Relaxed crystal structures

K4IrO5 (P-1), relaxed in r2SCAN:
{"group": "P-1", "cell": {"a": 6.334, "b": 9.212, "c": 6.302, "alpha": 99.84, "beta": 104, "gamma": 109.59}, "sites": [["Ir", "2i", 0.0921, 0.1886, 0.0029], ["K", "1d", 0.5, 0, 0], ["K", "1h", 0.5, 0.5, 0.5], ["K", "2i", 0.3001, 0.0957, 0.5184], ["K", "2i", 0.8766, 0.2826, 0.4832], ["K", "2i", 0.7005, 0.4039, -0.002], ["O", "2i", 0.0635, -0.032, -0.1704], ["O", "2i", 0.2334, 0.2973, -0.1903], ["O", "2i", 0.089, 0.3706, 0.1982], ["O", "2i", 0.4042, 0.232, 0.2043], ["O", "2i", -0.2148, 0.154, -0.198]]}
